Relaxed point defects in IrEr6Rb7S14 (R-3)

Each is one defect in a periodic cell, named by the atoms that it adds and removes. Nearby atoms may have rearranged, and its site needn't be the most stable one. Unless it was free, the lattice is the bulk crystal's, which may come from another functional.

One S vacancy (Er12Ir2Rb14S27, charge +2), relaxed in r2SCAN:
55
Lattice="-5.2339 -9.0653 0 -10.4677 0 0 0 -6.0435 -15.2602" pbc="T T T"
Ir 0 -6.042 -15.251
S -6.576 -13.533 -13.875
S -11.163 -7.99 -13.869
S -8.434 -5.667 -13.873
S -10.466 -12.087 -13.812
S -3.712 -10.774 -13.792
S -7.472 -9.529 -13.796
S -4.515 -6.894 -13.794
Rb -14.873 -12.916 -11.506
Rb -8.197 -11.745 -11.536
Rb -11.899 -10.292 -11.536
Rb -5.233 -9.062 -11.474
Rb -8.982 -7.856 -11.509
Rb -2.313 -6.419 -11.505
Rb -6.072 -5.152 -11.535
S -6.029 -11.282 -9.102
S -2.91 -8.641 -9.102
S -6.766 -7.257 -9.106
S -12.494 -12.452 -9.026
S -9.77 -10.147 -9.032
S -3.897 -4.593 -9.023
Er -14.259 -10.861 -7.673
Er -7.51 -9.412 -7.677
Er -4.403 -6.917 -7.676
Ir -5.231 -3.019 -7.619
Er -11.239 -8.587 -7.483
Er -7.878 -5.437 -7.483
Er -1.813 -4.098 -7.486
S -9.001 -7.658 -6.315
S -12.596 -6.504 -6.327
S -9.799 -3.968 -6.318
S -11.888 -10.667 -6.192
S -5.231 -9.063 -6.221
S -5.752 -4.961 -6.185
S -3.289 -2.496 -6.191
Rb -13.434 -8.669 -3.8
Rb -6.711 -7.299 -3.798
Rb -10.47 -6.041 -3.81
Rb -0.789 -2.155 -3.8
Rb -9.625 -9.856 -3.694
Rb -3.722 -4.864 -3.693
Rb -7.587 -3.405 -3.692
S -11.202 -8.203 -1.461
S -8.228 -5.593 -1.459
S -11.975 -4.321 -1.463
S -5.235 -3.018 -1.475
S -7.264 -9.441 -1.374
S -4.543 -7.117 -1.378
S -9.126 -1.568 -1.372
Er -8.922 -7.774 -0.002
Er -12.74 -6.512 -0.002
Er -5.955 -5.231 -0.006
Er -9.742 -3.835 -0.001
Er -2.959 -2.544 -0.005
Er -6.784 -1.288 -0.005

One S vacancy (Er12Ir2Rb14S27, charge +1, atomic moments summing to 0.4 μB), loosely relaxed in r2SCAN:
55
Lattice="-5.2339 -9.0653 0 -10.4677 0 0 0 -6.0435 -15.2602" pbc="T T T"
S -6.576 -13.529 -13.885
S -11.165 -7.992 -13.88
S -8.429 -5.669 -13.883
S -10.466 -12.086 -13.808
S -3.714 -10.78 -13.79
S -7.475 -9.522 -13.792
S -4.507 -6.895 -13.789
Rb -8.186 -11.74 -11.51
Rb -11.909 -10.286 -11.509
Rb -5.232 -9.063 -11.463
Rb -6.069 -5.162 -11.508
Rb -14.882 -12.967 -11.441
Rb -9.021 -7.821 -11.446
Rb -2.266 -6.403 -11.44
S -5.992 -11.253 -9.098
S -2.955 -8.623 -9.099
S -6.752 -7.304 -9.106
S -12.507 -12.45 -9.022
S -9.765 -10.14 -9.028
S -3.9 -4.597 -9.018
Er -7.503 -9.465 -7.656
Er -4.451 -6.894 -7.651
Ir -10.469 -12.083 -7.632
Er -14.214 -10.825 -7.648
Er -11.203 -8.42 -7.575
Er -8.046 -5.503 -7.573
Er -1.677 -4.217 -7.575
S -11.851 -10.553 -6.231
S -5.234 -9.062 -6.186
S -8.972 -7.711 -6.235
S -12.656 -6.502 -6.246
S -5.872 -4.975 -6.234
S -9.769 -3.92 -6.242
S -3.224 -2.59 -6.24
Rb -13.423 -8.68 -3.812
Rb -6.704 -7.282 -3.81
Rb -10.468 -6.043 -3.811
Rb -0.806 -2.158 -3.81
Rb -9.625 -9.89 -3.747
Rb -3.753 -4.844 -3.75
Rb -7.556 -3.391 -3.745
S -11.195 -8.208 -1.463
S -8.227 -5.586 -1.46
S -11.983 -4.325 -1.463
S -5.234 -3.018 -1.476
S -7.27 -9.44 -1.377
S -4.539 -7.111 -1.382
S -9.121 -1.573 -1.375
Ir -5.233 -9.063 0.001
Er -8.92 -7.776 0.001
Er -12.742 -6.515 -0.001
Er -5.955 -5.227 -0.005
Er -9.741 -3.831 0
Er -2.963 -2.544 -0.005
Er -6.779 -1.29 -0.005

One Er vacancy (Er11Ir2Rb14S28, charge -3), loosely relaxed in r2SCAN:
55
Lattice="-5.2339 -9.0653 0 -10.4677 0 0 0 -6.0435 -15.2602" pbc="T T T"
Er -9.79 -9.924 -15.251
Ir -0.036 -6.096 -15.256
Er -5.843 -11.325 -15.245
S -6.6 -13.582 -13.906
S -7.453 -9.512 -13.844
S -11.213 -8.049 -13.841
S -4.54 -6.848 -13.788
S -8.506 -5.803 -13.827
S -10.256 -12.028 -13.694
S -3.817 -10.631 -13.685
Rb -6.19 -5.097 -11.67
Rb -14.848 -12.942 -11.595
Rb -11.941 -10.336 -11.583
Rb -8.02 -11.729 -11.537
Rb -5.298 -8.959 -11.492
Rb -9.031 -7.931 -11.493
Rb -2.306 -6.413 -11.507
S -5.925 -11.219 -9.079
S -2.99 -8.59 -9.087
S -6.768 -7.327 -9.083
S -10.457 -6.034 -9.106
S -12.503 -12.461 -8.998
S -9.763 -10.145 -9.018
S -3.886 -4.59 -9.027
Ir -10.459 -12.087 -7.633
Er -14.136 -10.788 -7.628
Er -7.506 -9.535 -7.63
Er -11.18 -8.254 -7.643
Er -4.514 -6.822 -7.634
Er -8.188 -5.553 -7.624
Er -1.538 -4.312 -7.644
S -11.801 -10.501 -6.261
S -3.173 -2.667 -6.275
S -5.218 -9.038 -6.188
S -8.953 -7.755 -6.174
S -12.699 -6.509 -6.196
S -5.92 -4.964 -6.23
S -9.747 -3.866 -6.164
Rb -9.544 -10.061 -3.754
Rb -6.775 -7.275 -3.754
Rb -0.781 -2.03 -3.77
Rb -13.409 -8.628 -3.688
Rb -10.526 -6.039 -3.687
Rb -7.536 -3.337 -3.712
Rb -3.732 -4.978 -3.593
S -11.049 -8.365 -1.606
S -11.928 -4.13 -1.557
S -8.227 -5.549 -1.477
S -5.244 -3.082 -1.485
S -7.327 -9.427 -1.353
S -4.641 -7.194 -1.395
S -9.12 -1.591 -1.39
Er -9.028 -7.738 -0.023
Er -2.967 -2.618 -0.005
Er -6.834 -1.183 -0.007

One Er vacancy (Er11Ir2Rb14S28, charge -2, atomic moments summing to 0.8 μB), relaxed in r2SCAN:
55
Lattice="-5.2339 -9.0653 0 -10.4677 0 0 0 -6.0435 -15.2602" pbc="T T T"
Er -5.898 -11.27 -15.204
S -6.583 -13.558 -13.895
S -11.208 -8.018 -13.876
S -8.554 -5.833 -13.854
S -7.468 -9.496 -13.836
S -4.541 -6.864 -13.787
S -10.266 -12.027 -13.69
S -3.81 -10.667 -13.71
Rb -11.944 -10.325 -11.565
Rb -6.17 -5.111 -11.629
Rb -14.839 -12.934 -11.541
Rb -8.039 -11.712 -11.499
Rb -5.284 -8.983 -11.474
Rb -9.051 -7.938 -11.456
Rb -2.312 -6.405 -11.485
S -5.921 -11.222 -9.081
S -2.986 -8.593 -9.096
S -6.772 -7.327 -9.09
S -10.459 -6.035 -9.108
S -12.502 -12.456 -9.002
S -9.764 -10.142 -9.012
S -3.889 -4.589 -9.027
Er -14.136 -10.784 -7.626
Er -7.498 -9.538 -7.63
Er -11.187 -8.252 -7.641
Er -4.509 -6.828 -7.64
Er -8.191 -5.549 -7.626
Er -1.538 -4.308 -7.643
Ir -5.226 -3.022 -7.631
S -11.8 -10.501 -6.255
S -3.177 -2.665 -6.27
S -5.217 -9.034 -6.179
S -8.951 -7.756 -6.176
S -12.7 -6.502 -6.19
S -5.92 -4.97 -6.233
S -9.749 -3.864 -6.165
Rb -9.553 -10.038 -3.773
Rb -6.767 -7.281 -3.785
Rb -0.789 -2.047 -3.793
Rb -13.386 -8.644 -3.744
Rb -10.515 -6.041 -3.711
Rb -7.544 -3.353 -3.746
Rb -3.736 -4.953 -3.645
S -11.068 -8.352 -1.585
S -11.936 -4.155 -1.562
S -8.214 -5.557 -1.474
S -5.247 -3.082 -1.49
S -4.668 -7.225 -1.371
S -9.104 -1.569 -1.389
S -7.306 -9.427 -1.323
Ir -15.677 -9.048 -0.002
Er -9.038 -7.737 -0.002
Er -9.8 -3.901 -0.003
Er -2.968 -2.65 -0.01
Er -6.776 -1.219 -0.04

One Ir vacancy (Er12IrRb14S28, charge -3), relaxed in r2SCAN:
55
Lattice="-5.2339 -9.0653 0 -10.4677 0 0 0 -6.0435 -15.2602" pbc="T T T"
Er -8.885 -13.83 -15.257
Er -12.769 -12.584 -15.253
Er -9.745 -9.841 -15.255
S -10.465 -12.088 -13.833
S -3.753 -10.803 -13.782
S -7.476 -9.477 -13.777
S -4.472 -6.912 -13.779
S -6.843 -13.24 -13.69
S -11.285 -8.381 -13.683
S -8.048 -5.581 -13.685
Rb -14.945 -13.001 -11.569
Rb -9.025 -7.752 -11.569
Rb -2.2 -6.438 -11.573
Rb -8.306 -11.567 -11.492
Rb -11.999 -10.482 -11.488
Rb -5.232 -9.063 -11.531
Rb -5.863 -5.151 -11.489
S -5.955 -11.236 -9.098
S -2.992 -8.599 -9.102
S -6.756 -7.348 -9.098
S -10.469 -6.04 -9.077
S -12.519 -12.494 -8.981
S -9.794 -10.105 -8.985
S -3.856 -4.593 -8.981
Ir -10.468 -12.086 -7.631
Er -14.163 -10.798 -7.635
Er -7.505 -9.526 -7.637
Er -11.206 -8.243 -7.627
Er -4.496 -6.862 -7.634
Er -8.196 -5.58 -7.624
Er -1.538 -4.307 -7.626
S -11.845 -10.513 -6.28
S -5.908 -5 -6.276
S -3.183 -2.612 -6.28
S -5.233 -9.065 -6.184
S -8.946 -7.758 -6.163
S -12.71 -6.506 -6.159
S -9.746 -3.869 -6.163
Rb -9.838 -9.954 -3.772
Rb -3.702 -4.623 -3.773
Rb -7.395 -3.538 -3.769
Rb -13.502 -8.667 -3.688
Rb -6.677 -7.353 -3.693
Rb -10.469 -6.042 -3.729
Rb -0.755 -2.104 -3.693
S -7.651 -9.525 -1.578
S -4.419 -6.725 -1.58
S -8.859 -1.862 -1.573
S -11.232 -8.193 -1.48
S -8.224 -5.629 -1.482
S -11.947 -4.3 -1.476
S -5.236 -3.017 -1.432
Er -5.953 -5.262 -0.007
Er -2.936 -2.519 -0.009
Er -6.816 -1.278 -0.005

One Ir vacancy (Er12IrRb14S28, charge -2, atomic moments summing to 0.6 μB), relaxed in r2SCAN:
55
Lattice="-5.2339 -9.0653 0 -10.4677 0 0 0 -6.0435 -15.2602" pbc="T T T"
Er -2.948 -8.582 -15.252
Er -8.9 -13.812 -15.229
Er -5.97 -11.295 -15.235
S -10.487 -12.084 -13.812
S -3.739 -10.803 -13.78
S -7.479 -9.479 -13.788
S -4.483 -6.906 -13.775
S -6.826 -13.257 -13.696
S -11.267 -8.356 -13.702
S -8.058 -5.585 -13.711
Rb -14.93 -12.994 -11.527
Rb -8.292 -11.583 -11.461
Rb -5.236 -9.066 -11.501
Rb -9.013 -7.771 -11.524
Rb -2.213 -6.43 -11.53
Rb -11.993 -10.451 -11.449
Rb -5.887 -5.157 -11.447
S -5.955 -11.237 -9.095
S -2.994 -8.597 -9.102
S -6.754 -7.347 -9.097
S -10.467 -6.041 -9.081
S -12.519 -12.49 -8.979
S -9.791 -10.106 -8.985
S -3.858 -4.594 -8.981
Ir -10.468 -12.085 -7.631
Er -14.164 -10.794 -7.634
Er -7.504 -9.525 -7.636
Er -11.207 -8.243 -7.63
Er -4.495 -6.863 -7.632
Er -8.197 -5.581 -7.625
Er -1.537 -4.311 -7.628
S -11.843 -10.511 -6.281
S -5.91 -5 -6.276
S -3.182 -2.615 -6.282
S -5.234 -9.064 -6.181
S -8.947 -7.758 -6.165
S -12.708 -6.508 -6.161
S -9.746 -3.867 -6.167
Rb -9.815 -9.948 -3.814
Rb -10.466 -6.039 -3.76
Rb -3.708 -4.654 -3.812
Rb -7.409 -3.522 -3.8
Rb -13.488 -8.675 -3.731
Rb -6.688 -7.334 -3.737
Rb -0.771 -2.111 -3.735
S -7.644 -9.52 -1.55
S -4.435 -6.75 -1.559
S -8.875 -1.848 -1.565
S -11.218 -8.199 -1.485
S -8.222 -5.626 -1.471
S -11.962 -4.301 -1.48
S -5.214 -3.02 -1.449
Er -12.753 -6.523 -0.008
Er -9.73 -3.809 -0.025
Er -6.802 -1.293 -0.031

One interstitial S atom (Er12Ir2Rb14S29, charge -2), loosely relaxed in r2SCAN:
57
Lattice="-5.2339 -9.0653 0 -10.4677 0 0 0 -6.0435 -15.2602" pbc="T T T"
Er -6.02 -11.369 -14.832
S -6.41 -13.923 -14.196
S -11.143 -8.068 -13.98
S -8.407 -5.722 -14.034
S -10.511 -12.157 -13.914
S -7.619 -9.286 -13.906
S -3.545 -10.784 -13.841
S -4.478 -6.931 -13.837
S -6.569 -11.802 -12.327
Rb -6.076 -5.291 -11.586
Rb -12.024 -10.056 -11.532
Rb -5.306 -9.115 -11.495
Rb -9.039 -7.783 -11.497
Rb -2.217 -6.032 -11.488
Rb -14.555 -13.014 -11.39
Rb -9.149 -11.585 -11.195
S -2.975 -8.511 -9.064
S -6.756 -7.326 -9.076
S -12.424 -12.392 -8.989
S -5.932 -11.167 -8.959
S -10.447 -6.002 -9.046
S -3.894 -4.581 -8.897
S -9.818 -9.981 -8.806
Ir -10.457 -12.03 -7.554
Er -14.131 -10.745 -7.616
Er -7.479 -9.499 -7.569
Er -4.497 -6.837 -7.6
Er -8.157 -5.525 -7.62
Er -1.517 -4.232 -7.612
Er -11.201 -8.137 -7.538
S -11.818 -10.453 -6.196
S -5.91 -4.962 -6.243
S -9.685 -3.843 -6.164
S -3.174 -2.617 -6.195
S -5.203 -9.008 -6.124
S -8.907 -7.68 -6.111
S -12.702 -6.426 -6.115
Rb -0.794 -2.183 -3.868
Rb -9.628 -9.975 -3.764
Rb -13.382 -8.674 -3.829
Rb -6.67 -7.263 -3.755
Rb -10.385 -5.993 -3.781
Rb -7.389 -3.513 -3.796
Rb -3.821 -4.859 -3.735
S -8.954 -1.782 -1.672
S -11.12 -8.205 -1.564
S -11.984 -4.351 -1.571
S -7.271 -9.545 -1.523
S -4.517 -7.175 -1.437
S -8.15 -5.628 -1.396
S -5.208 -3.11 -1.436
Ir -10.394 -0.214 -0.268
Er -12.746 -6.549 -0.095
Er -9.715 -3.806 -0.108
Er -2.959 -2.59 -0.07
Er -6.766 -1.314 -0.144
Er -8.873 -7.807 -0.028

One interstitial S atom (Er12Ir2Rb14S29, charge -1, atomic moments summing to 0.7 μB), loosely relaxed in r2SCAN:
57
Lattice="-5.2339 -9.0653 0 -10.4677 0 0 0 -6.0435 -15.2602" pbc="T T T"
Er -5.997 -11.334 -15.04
S -6.551 -13.903 -14.304
S -11.134 -8.044 -13.95
S -8.401 -5.684 -13.95
S -10.486 -12.127 -13.847
S -3.576 -10.751 -13.827
S -7.579 -9.387 -13.836
S -4.509 -6.923 -13.83
S -6.444 -12.278 -12.63
Rb -11.948 -10.124 -11.504
Rb -5.306 -9.2 -11.516
Rb -9.036 -7.735 -11.475
Rb -2.226 -6.171 -11.497
Rb -5.983 -5.245 -11.511
Rb -14.424 -12.955 -11.247
Rb -8.799 -11.417 -11.212
S -2.991 -8.527 -9.099
S -6.767 -7.325 -9.094
S -10.45 -5.996 -9.057
S -5.963 -11.186 -9.038
S -12.407 -12.392 -8.942
S -3.895 -4.552 -8.941
S -9.834 -9.99 -8.822
Er -14.144 -10.735 -7.616
Er -7.499 -9.493 -7.576
Er -11.222 -8.138 -7.553
Er -4.508 -6.827 -7.627
Er -8.167 -5.535 -7.596
Er -1.54 -4.248 -7.617
Ir -10.449 -12.026 -7.546
S -11.825 -10.451 -6.2
S -5.905 -4.96 -6.236
S -9.713 -3.828 -6.171
S -3.159 -2.608 -6.191
S -5.22 -9.012 -6.144
S -8.925 -7.69 -6.109
S -12.731 -6.431 -6.126
Rb -0.796 -2.166 -3.852
Rb -9.641 -9.956 -3.772
Rb -13.418 -8.684 -3.841
Rb -6.666 -7.253 -3.778
Rb -10.437 -5.991 -3.803
Rb -7.427 -3.474 -3.808
Rb -3.802 -4.828 -3.749
S -8.967 -1.757 -1.593
S -7.269 -9.506 -1.48
S -11.192 -8.216 -1.543
S -11.985 -4.342 -1.525
S -4.502 -7.15 -1.414
S -8.2 -5.609 -1.43
S -5.228 -3.086 -1.429
Ir -10.364 -0.174 -0.2
Er -9.009 -7.787 -0.065
Er -9.736 -3.812 -0.071
Er -6.801 -1.31 -0.069
Er -12.754 -6.518 -0.037
Er -2.963 -2.563 -0.05

One interstitial Rb atom (Er12Ir2Rb15S28, charge +1), relaxed in r2SCAN:
57
Lattice="-5.2339 -9.0653 0 -10.4677 0 0 0 -6.0435 -15.2602" pbc="T T T"
Er -8.916 -13.807 -15.189
Er -12.733 -12.564 -15.189
Er -5.959 -11.293 -15.224
Er -9.752 -9.877 -15.187
Er -2.939 -8.578 -15.222
Er -6.8 -7.316 -15.22
Ir -10.467 -6.037 -15.183
S -6.587 -13.515 -13.834
S -10.466 -12.085 -13.765
S -3.707 -10.77 -13.796
S -7.472 -9.532 -13.796
S -11.169 -8.003 -13.831
S -4.517 -6.89 -13.794
S -8.416 -5.661 -13.833
Rb -8.178 -11.722 -11.467
Rb -11.926 -10.286 -11.467
Rb -5.233 -9.064 -11.465
Rb -6.063 -5.183 -11.467
Rb -14.862 -12.934 -11.436
Rb -9.005 -7.853 -11.437
Rb -2.302 -6.4 -11.436
S -5.959 -11.237 -9.139
S -2.99 -8.606 -9.143
S -6.755 -7.352 -9.138
S -10.469 -6.04 -9.149
S -12.509 -12.45 -9.047
S -9.758 -10.135 -9.05
S -3.897 -4.607 -9.045
Ir -10.469 -12.085 -7.711
Er -14.192 -10.793 -7.7
Er -7.484 -9.511 -7.698
Er -11.178 -8.243 -7.711
Er -4.489 -6.894 -7.7
Er -8.21 -5.558 -7.71
Er -1.552 -4.329 -7.707
S -11.861 -10.471 -6.371
S -5.935 -5.037 -6.369
S -3.144 -2.625 -6.361
S -5.231 -9.066 -6.181
S -8.924 -7.717 -6.234
S -12.684 -6.545 -6.233
S -9.79 -3.875 -6.233
Rb -5.248 -3.026 -4.361
Rb -13.377 -8.826 -3.88
Rb -6.602 -7.169 -3.882
Rb -10.464 -6.046 -3.876
Rb -0.959 -2.128 -3.884
Rb -9.332 -9.375 -3.598
Rb -3.442 -5.359 -3.6
Rb -8.17 -3.389 -3.592
S -11.223 -8.182 -1.441
S -8.233 -5.622 -1.441
S -11.944 -4.31 -1.442
S -5.235 -3.013 -1.368
S -7.222 -9.412 -1.312
S -4.54 -7.162 -1.317
S -9.169 -1.541 -1.307

One interstitial Er atom (Er13Ir2Rb14S28, charge +3), relaxed in r2SCAN:
57
Lattice="-5.2339 -9.0653 0 -10.4677 0 0 0 -6.0435 -15.2602" pbc="T T T"
Er -8.951 -13.821 -15.184
Er -12.731 -12.527 -15.186
Er -9.722 -9.901 -15.186
Ir -10.468 -6.041 -15.177
S -3.76 -10.71 -13.892
S -7.392 -9.523 -13.9
S -4.549 -6.965 -13.899
S -6.588 -13.509 -13.837
S -11.182 -8.017 -13.839
S -8.402 -5.669 -13.842
S -10.467 -12.085 -13.735
Rb -14.858 -12.899 -11.47
Rb -8.166 -11.696 -11.477
Rb -11.956 -10.287 -11.478
Rb -5.237 -9.061 -11.495
Rb -8.976 -7.875 -11.475
Rb -2.336 -6.417 -11.47
Rb -6.047 -5.206 -11.479
S -5.996 -11.236 -9.071
S -2.974 -8.634 -9.079
S -6.737 -7.312 -9.073
S -10.467 -6.039 -9.15
S -12.482 -12.439 -8.957
S -9.769 -10.161 -8.96
S -3.919 -4.586 -8.957
Er -14.262 -10.802 -7.657
Er -7.463 -9.436 -7.66
Er -11.16 -8.19 -7.682
Er -4.443 -6.944 -7.656
Er -8.263 -5.561 -7.678
Er -1.519 -4.373 -7.679
Ir -10.469 -12.083 -7.631
S -11.83 -10.491 -6.205
S -8.929 -7.713 -6.205
S -12.685 -6.541 -6.199
S -5.932 -4.995 -6.196
S -9.793 -3.872 -6.204
S -3.174 -2.634 -6.201
S -5.236 -9.064 -6.142
Er -5.233 -3.015 -4.784
Rb -13.4 -8.816 -3.791
Rb -6.597 -7.197 -3.791
Rb -10.468 -6.04 -3.829
Rb -0.937 -2.11 -3.791
Rb -9.336 -9.324 -3.536
Rb -3.417 -5.376 -3.534
Rb -8.185 -3.419 -3.535
S -5.23 -3.012 -2.111
S -11.239 -8.15 -1.428
S -8.254 -5.654 -1.431
S -11.91 -4.315 -1.432
S -7.213 -9.381 -1.309
S -4.518 -7.194 -1.314
S -9.205 -1.552 -1.31
Er -5.976 -5.336 -0.024
Er -2.87 -2.511 -0.029
Er -6.862 -1.227 -0.031

One interstitial Er atom (Er13Ir2Rb14S28, charge +2, atomic moments summing to 0.8 μB), loosely relaxed in r2SCAN:
57
Lattice="-5.2339 -9.0653 0 -10.4677 0 0 0 -6.0435 -15.2602" pbc="T T T"
Er -8.941 -13.808 -15.188
Er -12.716 -12.544 -15.178
Er -9.699 -9.894 -15.171
Ir -10.435 -6.039 -15.177
S -6.582 -13.499 -13.878
S -3.749 -10.718 -13.894
S -7.371 -9.535 -13.872
S -4.508 -6.959 -13.87
S -11.177 -8.012 -13.845
S -8.365 -5.684 -13.838
S -10.453 -12.088 -13.721
Rb -14.989 -12.936 -11.504
Rb -11.973 -10.298 -11.463
Rb -5.243 -9.089 -11.468
Rb -2.351 -6.397 -11.458
Rb -6.058 -5.221 -11.451
Rb -8.195 -11.694 -11.445
Rb -9.004 -7.871 -11.444
S -12.821 -12.508 -9.175
S -3.017 -8.621 -9.109
S -6.78 -7.363 -9.064
S -10.558 -6.044 -9.128
S -6.068 -11.24 -9.05
S -9.824 -10.193 -8.932
S -3.974 -4.551 -8.932
Ir -10.714 -12.124 -7.794
Er -14.273 -10.822 -7.699
Er -11.219 -8.199 -7.681
Er -4.492 -6.936 -7.665
Er -8.305 -5.558 -7.721
Er -7.505 -9.493 -7.576
Er -1.574 -4.336 -7.598
S -11.935 -10.491 -6.241
S -5.23 -9.042 -6.155
S -9.005 -7.728 -6.202
S -12.737 -6.541 -6.18
S -6.02 -5.029 -6.234
S -9.77 -3.877 -6.211
S -2.707 -2.555 -5.823
Er -5.046 -2.975 -5.097
Rb -13.362 -8.796 -3.803
Rb -6.611 -7.196 -3.824
Rb -10.475 -6.007 -3.844
Rb -8.001 -3.435 -3.604
Rb -0.627 -2.022 -3.638
Rb -9.303 -9.384 -3.525
Rb -3.426 -5.287 -3.527
S -5.197 -2.997 -2.072
S -11.21 -8.148 -1.426
S -8.249 -5.639 -1.44
S -11.882 -4.318 -1.41
S -7.19 -9.373 -1.291
S -4.496 -7.19 -1.327
S -9.108 -1.562 -1.264
Er -5.959 -5.303 -0.06
Er -2.883 -2.523 -0.057
Er -6.778 -1.254 -0.027

One interstitial Ir atom (Er12Ir3Rb14S28, charge +3), loosely relaxed in r2SCAN:
57
Lattice="-5.2339 -9.0653 0 -10.4677 0 0 0 -6.0435 -15.2602" pbc="T T T"
Ir -5.241 -15.08 -15.223
Er -12.726 -12.619 -15.231
S -11.146 -8.004 -13.86
S -8.407 -5.711 -13.867
S -6.311 -13.681 -13.762
S -10.482 -12.088 -13.761
S -3.91 -10.871 -13.771
S -7.393 -9.632 -13.798
S -4.492 -6.871 -13.787
Ir -6.087 -11.505 -13.509
Rb -11.972 -10.282 -11.383
Rb -6.041 -5.202 -11.38
Rb -5.207 -8.972 -11.283
Rb -9.013 -7.886 -11.335
Rb -2.314 -6.395 -11.285
Rb -14.658 -13.01 -11.156
Rb -8.377 -11.712 -11.2
S -5.965 -11.248 -9.082
S -10.472 -6.056 -9.06
S -2.988 -8.602 -9.045
S -6.771 -7.337 -9.047
S -12.461 -12.451 -8.934
S -9.804 -10.134 -8.929
S -3.92 -4.618 -8.915
Er -14.182 -10.794 -7.604
Er -7.495 -9.529 -7.606
Er -11.201 -8.22 -7.595
Er -4.52 -6.895 -7.578
Er -8.209 -5.574 -7.588
Er -1.538 -4.321 -7.603
Ir -5.233 -3.025 -7.566
S -11.799 -10.519 -6.254
S -8.948 -7.738 -6.164
S -5.93 -4.962 -6.21
S -9.764 -3.862 -6.15
S -3.184 -2.637 -6.239
S -5.239 -9.095 -6.131
S -12.727 -6.519 -6.148
Rb -9.61 -9.826 -3.892
Rb -13.37 -8.775 -3.89
Rb -6.697 -7.296 -3.947
Rb -10.535 -6.032 -3.865
Rb -3.693 -4.779 -3.908
Rb -7.568 -3.334 -3.885
Rb -0.849 -2.164 -3.826
S -5.156 -2.817 -1.604
S -8.311 -5.604 -1.548
S -11.18 -8.203 -1.432
S -4.466 -7.226 -1.443
S -12.062 -4.339 -1.364
S -7.266 -9.374 -1.329
S -9.131 -1.603 -1.287
Er -5.892 -5.131 -0.768
Er -9.005 -7.748 -0.007
Er -9.811 -3.882 -0.007
Er -2.94 -2.436 -0.012
Er -6.747 -1.262 -0.014

One interstitial Ir atom (Er12Ir3Rb14S28, charge +1, atomic moments summing to 1.6 μB), loosely relaxed in r2SCAN:
57
Lattice="-5.2339 -9.0653 0 -10.4677 0 0 0 -6.0435 -15.2602" pbc="T T T"
Er -8.916 -13.803 -15.22
Er -12.743 -12.6 -15.227
Er -2.932 -8.533 -15.247
Ir -10.433 -6.072 -15.235
S -11.132 -8.017 -13.856
S -8.404 -5.7 -13.851
S -6.462 -13.757 -13.793
S -10.468 -12.079 -13.775
S -3.854 -10.825 -13.837
S -7.429 -9.56 -13.804
S -4.495 -6.896 -13.772
Ir -6.199 -11.55 -13.475
Rb -11.983 -10.271 -11.432
Rb -9.019 -7.859 -11.371
Rb -6.05 -5.198 -11.419
Rb -5.219 -9.009 -11.343
Rb -2.325 -6.405 -11.306
Rb -14.701 -12.996 -11.23
Rb -8.422 -11.694 -11.212
S -5.969 -11.238 -9.074
S -6.774 -7.345 -9.066
S -10.479 -6.042 -9.052
S -12.479 -12.451 -8.961
S -3.004 -8.599 -9.044
S -9.81 -10.108 -8.941
S -3.911 -4.63 -8.929
Er -14.158 -10.797 -7.597
Er -7.513 -9.533 -7.601
Er -11.202 -8.235 -7.594
Er -4.537 -6.874 -7.581
Er -8.192 -5.56 -7.596
Er -1.559 -4.304 -7.595
Ir -5.237 -3.018 -7.58
S -11.81 -10.5 -6.23
S -8.949 -7.725 -6.157
S -5.937 -4.973 -6.205
S -3.191 -2.628 -6.222
S -5.236 -9.09 -6.132
S -12.729 -6.517 -6.146
S -9.76 -3.87 -6.144
Rb -13.354 -8.763 -3.852
Rb -6.692 -7.305 -3.9
Rb -3.714 -4.782 -3.876
Rb -7.543 -3.349 -3.861
Rb -9.592 -9.806 -3.844
Rb -10.527 -6.035 -3.829
Rb -0.834 -2.159 -3.795
S -5.149 -2.815 -1.593
S -8.286 -5.603 -1.547
S -11.151 -8.186 -1.42
S -4.468 -7.225 -1.447
S -12.027 -4.346 -1.4
S -9.076 -1.633 -1.356
S -7.243 -9.415 -1.331
Er -5.856 -5.131 -0.672
Er -9.762 -3.852 -0.005
Er -6.756 -1.242 -0.004

One interstitial Ir atom (Er12Ir3Rb14S28, charge +2, atomic moments summing to 0.8 μB), loosely relaxed in r2SCAN:
57
Lattice="-5.2339 -9.0653 0 -10.4677 0 0 0 -6.0435 -15.2602" pbc="T T T"
Er -12.747 -12.625 -15.228
Ir -10.467 -6.067 -15.216
S -8.406 -5.723 -13.86
S -10.473 -12.09 -13.774
S -3.938 -10.856 -13.797
S -7.378 -9.602 -13.835
S -11.141 -8.032 -13.845
S -4.483 -6.875 -13.781
S -6.332 -13.741 -13.746
Ir -6.133 -11.563 -13.509
Rb -11.978 -10.285 -11.384
Rb -6.037 -5.196 -11.38
Rb -5.22 -8.983 -11.307
Rb -9.013 -7.876 -11.339
Rb -2.33 -6.402 -11.266
Rb -14.664 -13.004 -11.164
Rb -8.385 -11.689 -11.196
S -5.962 -11.235 -9.08
S -6.77 -7.343 -9.06
S -10.474 -6.046 -9.053
S -3 -8.598 -9.045
S -12.467 -12.448 -8.949
S -9.803 -10.118 -8.944
S -3.907 -4.618 -8.933
Er -14.154 -10.793 -7.595
Er -7.51 -9.53 -7.599
Er -11.2 -8.235 -7.594
Er -4.528 -6.867 -7.582
Er -8.188 -5.558 -7.594
Er -1.556 -4.307 -7.597
Ir -5.228 -3.016 -7.577
S -11.805 -10.499 -6.233
S -8.949 -7.719 -6.16
S -5.932 -4.968 -6.201
S -3.182 -2.626 -6.226
S -5.235 -9.087 -6.136
S -12.724 -6.518 -6.144
S -9.762 -3.868 -6.147
Rb -9.609 -9.809 -3.89
Rb -13.371 -8.766 -3.88
Rb -6.695 -7.296 -3.939
Rb -10.534 -6.026 -3.855
Rb -3.7 -4.772 -3.907
Rb -7.552 -3.337 -3.891
Rb -0.849 -2.167 -3.825
S -5.144 -2.803 -1.606
S -8.303 -5.605 -1.54
S -11.173 -8.186 -1.427
S -4.487 -7.231 -1.428
S -12.068 -4.353 -1.363
S -7.254 -9.4 -1.332
S -9.107 -1.622 -1.319
Er -5.88 -5.11 -0.746
Er -8.98 -7.764 -0.005
Er -9.8 -3.87 -0.014
Er -2.932 -2.446 -0.007
Er -6.746 -1.254 -0.016
